Relaxed surfaces of CsSb3Si27 (P-31m)

Miller indices refer to the conventional cell with roughly a = 6.7 Å, c = 36.2 Å. A slab's termination, or an adsorbate's site, needn't be the most stable one. Unless it was free, the lattice is the bulk crystal's, which may come from another functional.

A (0001) slab (2 Cs, 6 Sb and 54 Si atoms), relaxed in r2SCAN:
62
Lattice="6.7249 0 0 -3.3625 5.824 0 0 0 52.6343" pbc="T T F"
Cs 3.362 1.941 8.221
Sb -1.11 1.941 11.409
Sb 2.236 3.892 11.409
Sb -1.126 5.815 11.409
Si 4.479 0.008 12.655
Si 1.13 1.941 12.655
Si 4.479 3.875 12.655
Si 1.119 1.941 15.001
Si -2.241 3.884 15.001
Si 1.122 5.822 15.001
Si 0 0 15.757
Si 3.362 1.941 15.754
Si 0 3.883 15.757
Si 0 0 18.115
Si 3.362 1.941 18.113
Si 0 3.883 18.115
Si 2.242 0 18.878
Si -1.121 1.941 18.878
Si 2.242 3.882 18.878
Si 2.242 0 21.237
Si -1.121 1.941 21.237
Si 2.242 3.882 21.237
Si 4.483 0 22.007
Si 1.121 1.941 22.007
Si -2.242 3.883 22.007
Si 4.483 0 24.366
Si 1.121 1.941 24.366
Si -2.242 3.883 24.366
Si 0 0 25.138
Si 3.362 1.941 25.138
Si 0 3.883 25.138
Si 0 0 27.496
Si 3.362 1.941 27.496
Si 0 3.883 27.497
Si 2.242 0 28.268
Si -1.121 1.941 28.268
Si 2.242 3.883 28.268
Si 2.242 0 30.627
Si -1.121 1.941 30.627
Si 2.242 3.883 30.627
Si 4.483 0 31.397
Si 1.121 1.941 31.397
Si -2.241 3.883 31.397
Si 4.483 0 33.756
Si 1.121 1.942 33.756
Si -2.241 3.883 33.756
Si 0 0 34.52
Si 3.362 1.941 34.52
Si 0 3.883 34.522
Si 0 0 36.877
Si 3.362 1.941 36.877
Si 0 3.883 36.881
Si 2.241 0.002 37.633
Si 5.603 1.94 37.633
Si 2.244 3.883 37.633
Si -1.116 1.949 39.979
Si 2.232 3.883 39.979
Si -1.116 5.816 39.979
Sb 4.488 0.009 41.225
Sb 1.126 1.932 41.225
Sb 4.473 3.883 41.225
Cs 0 3.883 44.413

A (2-1-11) slab (8 Cs, 24 Sb and 216 Si atoms), relaxed in r2SCAN with the first 88 atoms held:
248
Lattice="11.6479 0 0 5.824 36.4099 0 0 0 29.6349" pbc="T T F"
Si 5.824 16.003 12.405
Si 9.707 16.003 12.405
Si 13.589 16.003 12.405
Si 7.765 28.572 12.445
Si 11.648 28.564 12.445
Si 15.531 28.572 12.445
Si 3.882 10.434 13.014
Si 7.766 10.434 13.014
Si 11.648 10.434 13.015
Si 5.824 23.006 13.054
Si 9.706 23.006 13.055
Si 13.59 23.006 13.055
Cs 7.765 36.099 13.143
Cs 15.531 36.099 13.143
Si 3.882 12.783 13.232
Si 7.766 12.783 13.232
Si 11.648 12.783 13.233
Si 5.824 25.355 13.272
Si 9.706 25.355 13.273
Si 13.59 25.355 13.273
Si 1.941 7.217 13.842
Si 5.824 7.225 13.842
Si 9.707 7.217 13.842
Si 3.883 19.786 13.882
Si 7.765 19.786 13.882
Si 11.648 19.786 13.882
Sb 5.824 32.811 13.975
Sb 9.716 32.813 13.959
Sb 13.58 32.813 13.959
Si 1.941 9.566 14.059
Si 5.824 9.571 14.06
Si 9.707 9.566 14.059
Si 3.883 22.135 14.1
Si 7.765 22.135 14.1
Si 11.648 22.135 14.099
Si 3.876 4.02 14.674
Si 7.772 4.02 14.674
Si 11.648 4.021 14.663
Si 5.824 16.565 14.709
Si 9.707 16.565 14.709
Si 13.589 16.565 14.709
Si 7.762 29.116 14.749
Si 11.648 29.117 14.744
Si 15.533 29.116 14.749
Si 3.886 6.362 14.886
Si 7.762 6.362 14.886
Si 11.648 6.361 14.891
Si 5.824 18.913 14.926
Si 9.707 18.913 14.926
Si 13.589 18.913 14.926
Si 7.772 31.458 14.96
Si 11.648 31.457 14.972
Si 15.524 31.458 14.96
Si 3.883 13.344 15.535
Si 7.765 13.344 15.535
Si 11.648 13.344 15.536
Si 5.824 25.907 15.575
Si 9.707 25.913 15.576
Si 13.589 25.913 15.576
Sb 1.932 2.666 15.676
Sb 5.824 2.667 15.66
Sb 9.716 2.666 15.676
Si 3.883 15.692 15.753
Si 7.765 15.692 15.753
Si 11.648 15.692 15.753
Si 5.824 28.254 15.793
Si 9.707 28.262 15.793
Si 13.589 28.262 15.793
Si 1.942 10.124 16.362
Si 5.824 10.124 16.363
Si 9.706 10.124 16.362
Si 3.882 22.696 16.403
Si 7.766 22.696 16.403
Si 11.648 22.696 16.402
Cs 9.707 35.789 16.491
Cs 13.589 35.789 16.491
Si 5.824 12.472 16.581
Si 9.706 12.472 16.58
Si 13.59 12.472 16.58
Si 7.766 25.044 16.621
Si 11.648 25.044 16.62
Si 15.53 25.044 16.621
Si 3.883 6.906 17.19
Si 7.765 6.906 17.19
Si 11.648 6.914 17.19
Si 5.824 19.476 17.23
Si 9.707 19.476 17.23
Si 13.589 19.476 17.23
Si 3.905 6.69 8.249
Si 7.743 6.69 8.249
Si 11.648 6.845 8.24
Sb 1.874 5.05 8.398
Sb 9.774 5.05 8.398
Si 7.783 30.289 8.361
Si 15.512 30.289 8.361
Cs 3.427 1.836 8.467
Cs 8.221 1.836 8.467
Sb 5.824 4.901 8.462
Si 5.824 18.443 8.474
Si 9.718 18.451 8.464
Si 13.578 18.451 8.464
Si 9.712 26.571 8.667
Si 13.584 26.571 8.667
Si 11.648 17.15 8.896
Si 3.872 17.179 8.876
Si 7.776 17.179 8.876
Si 5.824 29.128 9.107
Si 11.648 29.97 9.054
Si 9.58 28.91 9.174
Si 13.715 28.91 9.174
Si 3.834 14.934 9.449
Si 7.814 14.934 9.449
Si 1.915 11.138 9.528
Si 9.733 11.138 9.528
Si 11.648 14.897 9.451
Si 5.824 26.831 9.47
Si 5.824 13.671 9.828
Si 9.718 13.555 9.883
Si 13.578 13.555 9.883
Si 7.865 25.747 9.915
Si 15.431 25.747 9.915
Si 11.648 25.793 9.856
Si 3.89 23.384 10.005
Si 7.758 23.384 10.005
Sb 11.648 32.439 9.999
Sb 7.755 32.481 10.014
Sb 15.541 32.481 10.014
Si 5.824 11.313 10.107
Si 11.648 23.446 10.111
Si 3.894 7.761 10.422
Si 7.753 7.761 10.422
Si 11.648 7.823 10.438
Si 5.824 19.847 10.467
Si 9.709 19.846 10.467
Si 13.587 19.846 10.467
Si 3.804 10.178 10.623
Si 7.844 10.178 10.623
Si 11.648 10.213 10.622
Si 5.824 22.286 10.708
Si 9.703 22.29 10.701
Si 13.593 22.29 10.701
Si 1.936 4.714 11.008
Si 9.712 4.714 11.008
Si 5.824 4.672 11.059
Si 3.879 16.758 11.337
Si 7.769 16.758 11.337
Si 11.648 16.765 11.344
Si 5.824 29.367 11.444
Si 1.937 6.992 11.53
Si 5.824 6.964 11.538
Si 9.711 6.992 11.53
Si 9.719 29.419 11.47
Si 13.576 29.419 11.47
Si 5.824 31.706 11.543
Si 9.686 31.739 11.541
Si 13.609 31.739 11.541
Si 3.883 19.144 11.622
Si 7.765 19.144 11.622
Si 11.648 19.145 11.625
Sb 3.859 3.326 12.1
Sb 7.789 3.326 12.1
Sb 11.648 3.331 12.078
Si 5.824 13.655 12.238
Si 9.709 13.686 12.243
Si 13.587 13.686 12.243
Si 11.648 26.203 12.211
Si 7.766 26.225 12.254
Si 15.53 26.225 12.254
Si 3.882 9.254 17.381
Si 7.766 9.254 17.381
Si 11.648 9.275 17.424
Si 5.824 21.823 17.397
Si 9.709 21.792 17.391
Si 13.587 21.792 17.391
Sb 7.789 32.152 17.535
Sb 15.507 32.152 17.535
Sb 11.648 32.148 17.557
Si 3.883 16.334 18.013
Si 7.765 16.334 18.013
Si 11.648 16.333 18.01
Si 1.962 3.739 18.094
Si 9.686 3.739 18.094
Si 5.824 3.773 18.092
Si 5.824 28.514 18.096
Si 9.711 28.486 18.105
Si 13.585 28.486 18.105
Si 1.928 6.06 18.164
Si 5.824 6.111 18.191
Si 9.719 6.06 18.164
Si 3.879 18.72 18.298
Si 7.769 18.72 18.298
Si 11.648 18.713 18.291
Si 5.824 30.806 18.576
Si 9.712 30.764 18.627
Si 13.584 30.764 18.627
Si 5.824 13.192 18.927
Si 9.703 13.189 18.934
Si 13.593 13.189 18.934
Si 7.844 25.301 19.012
Si 11.648 25.265 19.013
Si 15.452 25.301 19.012
Si 5.824 15.631 19.167
Si 9.709 15.632 19.168
Si 13.587 15.632 19.168
Si 7.753 27.718 19.213
Si 11.648 27.656 19.197
Si 15.542 27.718 19.213
Si 11.648 12.032 19.523
Si 5.824 24.165 19.528
Sb 3.893 2.997 19.621
Sb 7.755 2.997 19.621
Sb 11.648 3.039 19.636
Si 3.89 12.094 19.63
Si 7.758 12.094 19.63
Si 3.783 9.732 19.72
Si 7.865 9.732 19.72
Si 11.648 9.685 19.779
Si 5.824 21.808 19.807
Si 9.718 21.923 19.752
Si 13.578 21.923 19.752
Si 9.733 24.34 20.107
Si 13.563 24.34 20.107
Si 5.824 8.647 20.165
Si 3.834 20.544 20.186
Si 7.814 20.544 20.186
Si 11.648 20.581 20.184
Si 5.824 6.35 20.528
Si 2.068 6.568 20.461
Si 9.58 6.568 20.461
Si 11.648 5.508 20.581
Si 11.648 18.329 20.739
Si 3.872 18.3 20.759
Si 7.776 18.3 20.759
Si 1.936 8.907 20.968
Si 9.712 8.907 20.968
Si 5.824 17.036 21.161
Si 9.718 17.027 21.171
Si 13.578 17.027 21.171
Sb 9.774 30.429 21.237
Sb 13.522 30.429 21.237
Sb 5.824 30.577 21.173
Cs 8.221 33.642 21.167
Cs 15.075 33.642 21.167
Si 3.865 5.189 21.274
Si 7.783 5.189 21.274
Si 11.648 28.633 21.395
Si 7.743 28.788 21.386
Si 15.552 28.788 21.386

A (10-11) slab (4 Cs, 12 Sb and 108 Si atoms), relaxed in r2SCAN with the first 50 atoms held:
124
Lattice="6.7249 0 0 3.3625 36.7191 0 0 0 27.6444" pbc="T T F"
Si 1.113 3.473 11.653
Si 6.725 16.118 11.718
Si 3.362 28.024 11.665
Si 5.606 28.769 11.782
Si 1.124 5.795 12.026
Si 3.362 6.548 12.147
Si 6.725 18.446 12.092
Si 2.242 19.209 12.215
Si 5.6 31.089 12.164
Sb 7.84 32.332 12.347
Si 3.362 8.875 12.521
Si 5.605 9.628 12.642
Si 2.242 21.538 12.589
Si 4.484 22.299 12.711
Cs 3.362 35.487 12.864
Si 5.605 11.957 13.016
Si 7.846 12.718 13.139
Si 4.484 24.628 13.085
Si 6.725 25.386 13.207
Sb 2.247 1.927 13.361
Si 7.846 15.047 13.513
Si 4.487 3.164 13.577
Si 3.362 15.81 13.635
Si 6.725 27.716 13.582
Si 8.968 28.46 13.704
Si 4.482 5.488 13.94
Si 3.362 18.138 14.009
Si 6.725 6.232 14.063
Si 5.604 18.901 14.132
Si 8.963 30.783 14.068
Sb 4.478 32.021 14.283
Si 6.725 8.561 14.437
Si 5.604 21.23 14.506
Si 2.241 9.32 14.559
Si 7.845 21.991 14.628
Cs 6.725 35.18 14.781
Si 2.241 11.649 14.933
Si 7.845 24.32 15.002
Si 4.483 12.41 15.055
Si 3.362 25.073 15.123
Sb 5.61 1.616 15.297
Si 4.483 14.739 15.429
Si 1.125 2.859 15.481
Si 3.362 27.4 15.497
Si 6.725 15.502 15.552
Si 5.601 28.153 15.618
Si 1.119 5.179 15.863
Si 6.725 17.83 15.926
Si 3.362 5.924 15.98
Si 5.612 30.475 15.991
Cs 5.13 5.707 6.355
Sb 6.927 31.907 8.34
Si 1.377 5.895 8.419
Si 6.948 18.177 8.49
Si 5.269 29.889 8.541
Si 5.803 10.184 8.63
Si 2.039 22.058 8.613
Si 1.858 19.721 9.028
Si 3.185 7.152 9.084
Si 7.834 13.538 9.121
Si 4.223 25.199 9.112
Sb 2.035 3.391 9.195
Si 3.706 9.366 9.24
Si 4.651 3.717 9.372
Si 4.066 22.87 9.456
Si 7.718 15.994 9.587
Si 5.955 12.293 9.659
Si 6.708 28.358 9.749
Si 6.256 26.047 9.85
Si 9.015 28.908 9.765
Si 8.713 31.161 10.094
Sb 4.513 32.178 10.066
Si 4.693 5.881 10.227
Si 6.831 6.809 10.221
Si 3.538 18.747 10.24
Si 5.783 19.402 10.218
Si 3.092 16.514 10.321
Si 6.711 9.147 10.581
Si 5.686 21.737 10.663
Si 2.153 10.058 10.784
Si 7.876 22.608 10.758
Si 2.105 12.406 11.016
Si 4.394 12.993 11.227
Si 7.848 24.937 11.161
Si 3.374 25.703 11.279
Sb 5.546 2.293 11.375
Si 4.523 15.284 11.63
Si 2.202 18.664 16.015
Sb 7.904 31.655 16.27
Si 3.351 8.245 16.366
Si 2.331 20.955 16.417
Si 5.602 9.011 16.483
Si 4.619 21.542 16.628
Si 5.574 11.34 16.886
Si 4.572 23.89 16.86
Si 7.764 12.211 16.981
Si 6.739 24.801 17.063
Si 3.633 17.434 17.324
Si 7.666 14.546 17.426
Si 3.187 15.201 17.404
Si 6.619 27.139 17.423
Si 8.757 28.067 17.418
Sb 2.212 1.77 17.579
Si 4.737 2.787 17.55
Si 7.194 7.901 17.795
Si 4.435 5.04 17.88
Si 6.742 5.59 17.896
Si 7.495 21.655 17.986
Si 5.731 17.954 18.057
Si 2.659 11.078 18.188
Si 8.799 30.231 18.272
Si 3.019 24.582 18.405
Sb 4.69 30.557 18.449
Si 2.502 8.749 18.533
Si 5.616 20.41 18.524
Si 4.867 14.227 18.617
Si 3.54 26.796 18.56
Si 4.686 11.89 19.031
Si 7.647 23.764 19.014
Si 1.456 4.059 19.104
Si 6.502 15.771 19.154
Si 5.348 28.053 19.225
Sb 6.523 2.041 19.304
Cs 8.32 28.241 21.289

A (2-1-12) slab (8 Cs, 24 Sb and 216 Si atoms), relaxed in r2SCAN with the first 88 atoms held:
248
Lattice="11.6479 0 0 0 36.8728 0 0 0 29.2923" pbc="T T F"
Si 0 19.333 12.247
Si 3.883 19.333 12.247
Si 7.765 19.333 12.247
Sb 1.932 2.121 12.48
Sb 5.824 2.124 12.463
Sb 9.716 2.121 12.48
Si 0 21.652 12.677
Si 3.883 21.652 12.677
Si 7.765 21.652 12.677
Si 1.941 16.05 12.778
Si 5.824 16.051 12.778
Si 9.707 16.05 12.778
Cs 3.883 35.646 12.993
Cs 7.765 35.646 12.993
Si 1.941 18.369 13.208
Si 5.824 18.369 13.208
Si 9.707 18.369 13.208
Si 0 12.767 13.309
Si 3.883 12.767 13.309
Si 7.765 12.767 13.309
Sb 1.932 32.299 13.507
Sb 5.824 32.296 13.523
Sb 9.716 32.299 13.507
Si 0 15.086 13.739
Si 3.883 15.086 13.739
Si 7.765 15.086 13.739
Si 1.942 9.486 13.84
Si 5.824 9.486 13.841
Si 9.706 9.486 13.84
Si 0 28.547 13.953
Si 3.886 28.546 13.958
Si 7.762 28.546 13.958
Si 1.942 11.805 14.27
Si 5.824 11.805 14.271
Si 9.706 11.805 14.27
Si 0 6.214 14.373
Si 3.883 6.206 14.372
Si 7.765 6.206 14.372
Si 0 30.857 14.392
Si 3.876 30.859 14.381
Si 7.772 30.859 14.381
Si 1.941 25.281 14.49
Si 5.824 25.275 14.489
Si 9.707 25.281 14.49
Si 0 8.531 14.803
Si 3.883 8.526 14.802
Si 7.765 8.526 14.802
Si 1.948 2.947 14.911
Si 5.824 2.949 14.9
Si 9.7 2.947 14.911
Si 1.941 27.6 14.92
Si 5.824 27.593 14.919
Si 9.707 27.6 14.92
Si 0 22.002 15.022
Si 3.882 22.002 15.022
Si 7.766 22.002 15.022
Si 1.938 5.26 15.335
Si 5.824 5.259 15.34
Si 9.71 5.26 15.335
Si 0 24.321 15.451
Si 3.882 24.321 15.452
Si 7.766 24.321 15.452
Si 1.941 18.72 15.553
Si 5.824 18.72 15.553
Si 9.707 18.72 15.553
Sb 0 1.511 15.769
Sb 3.892 1.507 15.786
Sb 7.756 1.507 15.786
Si 1.941 21.039 15.983
Si 5.824 21.039 15.983
Si 9.707 21.039 15.983
Si 0 15.437 16.084
Si 3.883 15.437 16.084
Si 7.765 15.437 16.084
Cs 1.941 35.033 16.299
Cs 9.707 35.033 16.299
Si 0 17.756 16.514
Si 3.883 17.756 16.514
Si 7.765 17.756 16.514
Si 1.941 12.154 16.615
Si 5.824 12.154 16.615
Si 9.707 12.154 16.615
Sb 0 31.683 16.829
Sb 3.892 31.686 16.813
Sb 7.756 31.686 16.813
Si 1.941 14.473 17.045
Si 5.824 14.473 17.045
Si 9.707 14.473 17.045
Cs 2.799 30.802 7.014
Cs 8.849 30.802 7.014
Si 0 9.129 8.303
Si 3.882 9.14 8.314
Si 7.765 9.14 8.314
Si 1.936 27.706 8.532
Si 9.712 27.706 8.532
Si 5.824 27.802 8.479
Si 1.944 7.865 8.569
Si 5.824 7.872 8.562
Si 9.704 7.865 8.569
Si 1.951 20.447 8.707
Si 5.824 20.445 8.69
Si 9.697 20.447 8.707
Si 0 26.398 8.83
Si 3.904 26.438 8.815
Si 7.744 26.438 8.815
Sb 0 3.917 8.875
Sb 3.884 3.925 8.863
Sb 7.764 3.925 8.863
Si 1.94 5.624 9.008
Si 5.824 5.631 9.005
Si 9.708 5.624 9.008
Si 3.892 24.146 9.148
Si 7.756 24.146 9.148
Si 0 24.114 9.151
Si 1.951 22.777 9.443
Si 5.824 22.776 9.436
Si 9.696 22.777 9.443
Si 5.824 13.515 9.714
Si 0 19.549 9.737
Si 3.891 19.533 9.743
Si 7.757 19.533 9.743
Sb 0 32.509 9.689
Si 0 17.238 10.02
Si 3.92 17.225 10.049
Si 7.728 17.225 10.049
Sb 3.897 32.77 9.997
Sb 7.751 32.77 9.997
Si 1.977 13.58 10.183
Si 9.671 13.58 10.183
Si 5.824 15.872 10.427
Si 1.951 15.968 10.411
Si 9.696 15.968 10.411
Si 0 10.128 10.489
Si 3.886 10.161 10.495
Si 7.762 10.161 10.495
Si 1.957 28.986 10.627
Si 5.824 29.001 10.62
Si 9.691 28.986 10.627
Si 0 12.521 10.919
Si 3.978 12.556 10.917
Si 7.67 12.556 10.917
Si 1.937 31.412 10.91
Si 9.711 31.412 10.91
Si 5.824 31.422 10.953
Si 1.944 6.82 11.127
Si 5.824 6.822 11.125
Si 9.704 6.82 11.127
Si 0 25.787 11.234
Si 3.892 25.771 11.227
Si 7.756 25.771 11.227
Si 0 3.595 11.512
Si 3.872 3.587 11.498
Si 7.776 3.587 11.498
Si 1.95 9.211 11.502
Si 5.824 9.209 11.5
Si 9.698 9.211 11.502
Si 0 28.154 11.647
Si 3.893 28.131 11.655
Si 7.754 28.131 11.655
Si 1.941 22.64 11.792
Si 5.824 22.629 11.784
Si 9.707 22.64 11.792
Si 0 5.877 12.093
Si 3.887 5.868 12.09
Si 7.761 5.868 12.09
Si 1.943 24.917 12.22
Si 5.824 24.899 12.224
Si 9.704 24.917 12.22
Si 0 8.908 17.068
Si 3.881 8.89 17.072
Si 7.767 8.89 17.072
Si 1.937 27.938 17.202
Si 5.824 27.929 17.199
Si 9.711 27.938 17.202
Si 0 11.177 17.508
Si 3.883 11.166 17.501
Si 7.765 11.166 17.501
Si 1.931 5.676 17.638
Si 5.824 5.652 17.645
Si 9.717 5.676 17.638
Si 0 24.597 17.792
Si 3.874 24.595 17.791
Si 7.774 24.595 17.791
Si 1.952 30.219 17.794
Si 5.824 30.212 17.78
Si 9.696 30.219 17.794
Si 1.932 8.036 18.066
Si 5.824 8.019 18.058
Si 9.716 8.036 18.066
Si 0 26.985 18.168
Si 3.88 26.986 18.166
Si 7.768 26.986 18.166
Si 0 2.384 18.339
Si 3.887 2.394 18.383
Si 7.761 2.394 18.383
Si 1.846 21.251 18.376
Si 5.824 21.285 18.373
Si 9.802 21.251 18.376
Si 0 4.805 18.672
Si 3.867 4.821 18.665
Si 7.781 4.821 18.665
Si 1.938 23.646 18.797
Si 9.71 23.646 18.797
Si 5.824 23.679 18.804
Si 3.873 17.839 18.881
Si 7.775 17.839 18.881
Si 0 17.935 18.865
Si 3.847 20.227 19.11
Si 7.801 20.227 19.11
Si 1.904 16.581 19.244
Si 9.744 16.581 19.244
Sb 1.927 1.036 19.296
Sb 9.721 1.036 19.296
Si 5.824 16.568 19.272
Si 1.933 14.273 19.55
Si 9.715 14.273 19.55
Sb 5.824 1.297 19.603
Si 5.824 14.258 19.556
Si 0 20.292 19.579
Si 3.872 11.029 19.849
Si 7.775 11.029 19.849
Si 0 11.031 19.856
Si 1.932 9.661 20.144
Si 5.824 9.692 20.142
Si 9.716 9.661 20.144
Si 0 28.175 20.287
Si 3.884 28.183 20.285
Si 7.764 28.183 20.285
Sb 1.94 29.881 20.43
Sb 5.824 29.89 20.417
Sb 9.708 29.881 20.43
Si 1.92 7.368 20.477
Si 5.824 7.408 20.462
Si 9.727 7.368 20.477
Si 0 13.361 20.603
Si 3.873 13.359 20.585
Si 7.775 13.359 20.585
Si 0 25.934 20.731
Si 3.88 25.941 20.723
Si 7.768 25.941 20.723
Si 0 6.005 20.813
Si 3.888 6.101 20.76
Si 7.76 6.101 20.76
Si 1.941 24.667 20.978
Si 5.824 24.677 20.99
Si 9.706 24.667 20.978
Cs 3.025 3.005 22.278
Cs 8.623 3.005 22.278

A (2-1-13) slab (8 Cs, 24 Sb and 216 Si atoms), relaxed in r2SCAN with the first 82 atoms held:
248
Lattice="11.6479 0 0 5.824 37.6315 0 0 0 29.1868" pbc="T T F"
Si 1.941 6.852 12.393
Si 5.824 6.857 12.395
Si 9.707 6.852 12.393
Si 3.886 3.552 12.637
Si 7.762 3.552 12.637
Si 11.648 3.551 12.641
Sb 11.648 37.41 12.74
Sb 7.756 37.406 12.756
Sb 15.54 37.406 12.756
Cs 9.707 34.026 12.974
Cs 13.589 34.026 12.974
Sb 7.756 30.647 13.191
Sb 11.648 30.642 13.207
Sb 15.54 30.647 13.191
Si 5.824 26.87 13.306
Si 9.71 26.869 13.311
Si 13.586 26.869 13.311
Si 3.883 23.569 13.554
Si 7.765 23.569 13.554
Si 11.648 23.564 13.553
Si 5.824 20.256 13.796
Si 9.706 20.256 13.796
Si 13.59 20.256 13.796
Si 5.824 29.133 13.947
Si 9.7 29.136 13.936
Si 13.596 29.136 13.936
Si 3.883 16.941 14.037
Si 7.765 16.941 14.037
Si 11.648 16.941 14.037
Si 7.765 25.842 14.187
Si 11.648 25.834 14.185
Si 15.531 25.842 14.187
Si 5.824 13.624 14.277
Si 9.707 13.624 14.277
Si 13.589 13.624 14.277
Si 5.824 22.529 14.428
Si 9.706 22.528 14.429
Si 13.59 22.528 14.429
Si 3.883 10.307 14.518
Si 7.765 10.307 14.518
Si 11.648 10.307 14.518
Si 3.883 19.213 14.669
Si 7.765 19.213 14.669
Si 11.648 19.213 14.669
Si 1.942 6.991 14.758
Si 5.824 6.991 14.759
Si 9.706 6.991 14.758
Si 5.824 15.896 14.909
Si 9.707 15.896 14.91
Si 13.589 15.896 14.91
Si 3.883 3.678 15
Si 7.765 3.678 15
Si 11.648 3.685 15.002
Si 3.883 12.579 15.15
Si 7.765 12.579 15.15
Si 5.824 0.387 15.24
Si 11.648 12.579 15.15
Si 1.948 0.384 15.251
Si 9.7 0.384 15.251
Si 1.942 9.263 15.391
Si 5.824 9.263 15.391
Si 9.706 9.263 15.391
Si 3.883 5.95 15.632
Si 7.765 5.95 15.632
Si 11.648 5.956 15.634
Si 5.824 2.649 15.881
Si 1.938 2.651 15.876
Si 9.71 2.651 15.876
Sb 5.824 36.509 15.98
Sb 9.716 36.504 15.996
Sb 13.58 36.504 15.996
Cs 7.765 33.125 16.213
Cs 15.531 33.125 16.213
Sb 5.824 29.741 16.447
Sb 9.716 29.745 16.43
Sb 13.58 29.745 16.43
Si 11.648 25.969 16.545
Si 7.762 25.968 16.55
Si 15.533 25.968 16.55
Si 5.824 22.663 16.792
Si 9.707 22.668 16.794
Si 13.589 22.668 16.794
Si 1.935 2.774 8.223
Si 5.824 2.792 8.206
Si 9.713 2.774 8.223
Si 5.824 18.183 8.318
Si 9.718 18.178 8.317
Si 13.578 18.178 8.317
Si 3.883 13.481 8.744
Si 7.765 13.481 8.744
Si 11.648 13.481 8.741
Cs 8.243 35.328 8.776
Cs 15.053 35.328 8.776
Si 1.942 12.182 8.902
Si 5.824 12.181 8.899
Si 9.706 12.182 8.902
Si 3.873 19.444 8.851
Si 7.775 19.444 8.851
Si 11.648 19.466 8.87
Si 3.881 8.555 9.136
Si 7.767 8.555 9.136
Si 11.648 8.56 9.134
Si 1.941 9.889 9.061
Si 5.824 9.887 9.062
Si 9.707 9.889 9.061
Sb 11.648 1.338 9.253
Sb 3.889 1.387 9.253
Sb 7.759 1.387 9.253
Si 3.879 6.241 9.282
Si 7.769 6.241 9.282
Si 11.648 6.246 9.283
Si 1.936 4.894 9.438
Si 5.824 4.896 9.443
Si 9.712 4.894 9.438
Sb 9.7 31.645 9.627
Sb 13.596 31.645 9.627
Sb 5.824 31.69 9.664
Si 9.747 24.478 10.12
Si 13.548 24.478 10.12
Si 7.794 27.994 10.373
Si 15.502 27.994 10.373
Si 3.882 21.09 10.609
Si 7.766 21.09 10.609
Si 11.648 21.124 10.612
Si 11.648 27.991 10.603
Si 7.755 30.333 10.58
Si 11.648 30.34 10.578
Si 15.54 30.333 10.58
Si 5.824 17.854 10.733
Si 9.707 17.853 10.731
Si 13.589 17.853 10.731
Si 5.824 24.511 10.815
Si 9.698 26.741 10.918
Si 13.598 26.741 10.918
Si 5.824 26.856 10.911
Si 3.883 14.399 10.977
Si 7.765 14.399 10.977
Si 11.648 14.398 10.975
Si 3.774 23.437 11.14
Si 7.874 23.437 11.14
Si 11.648 23.481 11.151
Si 1.941 11.115 11.269
Si 5.824 11.112 11.268
Si 9.707 11.115 11.269
Si 3.881 7.85 11.502
Si 7.767 7.85 11.502
Si 11.648 7.853 11.502
Si 5.824 20.082 11.519
Si 9.714 20.082 11.516
Si 13.582 20.082 11.516
Si 3.882 16.74 11.594
Si 7.766 16.74 11.594
Si 11.648 16.737 11.593
Si 1.941 4.604 11.789
Si 5.824 4.611 11.792
Si 9.707 4.604 11.789
Si 3.874 1.307 11.875
Si 7.774 1.307 11.875
Si 11.648 1.304 11.874
Si 5.824 13.432 11.934
Si 9.707 13.433 11.934
Si 13.589 13.433 11.934
Si 3.882 10.145 12.191
Si 7.766 10.145 12.191
Si 11.648 10.146 12.191
Si 3.882 19.375 16.996
Si 7.766 19.375 16.996
Si 11.648 19.374 16.995
Si 5.824 16.088 17.253
Si 9.707 16.086 17.253
Si 13.589 16.086 17.253
Si 7.774 28.212 17.311
Si 11.648 28.216 17.313
Si 15.522 28.212 17.311
Si 5.824 24.909 17.394
Si 9.707 24.915 17.397
Si 13.588 24.915 17.397
Si 3.882 12.78 17.593
Si 7.766 12.78 17.593
Si 11.648 12.782 17.594
Si 1.934 9.438 17.671
Si 5.824 9.438 17.668
Si 9.714 9.438 17.671
Si 3.881 21.669 17.685
Si 7.767 21.669 17.685
Si 11.648 21.667 17.685
Si 5.824 18.408 17.919
Si 9.707 18.405 17.917
Si 13.589 18.405 17.917
Si 11.648 6.038 18.035
Si 3.774 6.083 18.047
Si 7.874 6.083 18.047
Si 3.883 15.121 18.21
Si 7.765 15.121 18.21
Si 11.648 15.122 18.212
Si 5.824 2.664 18.276
Si 1.95 2.779 18.269
Si 9.698 2.779 18.269
Si 5.824 5.009 18.372
Si 1.941 11.666 18.456
Si 5.824 11.665 18.454
Si 9.707 11.666 18.456
Si 11.648 1.529 18.584
Si 3.882 8.429 18.578
Si 7.766 8.429 18.578
Si 11.648 8.395 18.574
Si 5.824 36.811 18.609
Si 9.716 36.818 18.607
Si 13.579 36.818 18.607
Si 3.854 1.525 18.814
Si 7.794 1.525 18.814
Si 1.9 5.042 19.067
Si 9.747 5.042 19.067
Sb 11.648 35.461 19.523
Sb 7.772 35.506 19.559
Sb 15.524 35.506 19.559
Si 5.824 24.624 19.743
Si 9.712 24.625 19.748
Si 13.584 24.625 19.748
Si 3.879 23.279 19.905
Si 7.769 23.279 19.905
Si 11.648 23.273 19.904
Sb 7.759 28.133 19.934
Sb 15.537 28.133 19.934
Sb 11.648 28.181 19.934
Si 5.824 19.633 20.124
Si 9.707 19.631 20.126
Si 13.589 19.631 20.126
Si 3.881 20.964 20.051
Si 7.767 20.964 20.051
Si 11.648 20.959 20.053
Si 3.873 10.076 20.336
Si 7.775 10.076 20.336
Si 11.648 10.054 20.317
Si 5.824 17.338 20.288
Si 9.706 17.337 20.285
Si 13.589 17.337 20.285
Si 3.883 16.038 20.443
Si 7.765 16.038 20.443
Si 11.648 16.038 20.446
Cs 9.229 31.824 20.411
Cs 14.067 31.824 20.411
Si 1.93 11.342 20.87
Si 5.824 11.337 20.868
Si 9.718 11.342 20.87
Si 5.824 26.727 20.981
Si 9.713 26.745 20.964
Si 13.582 26.745 20.964
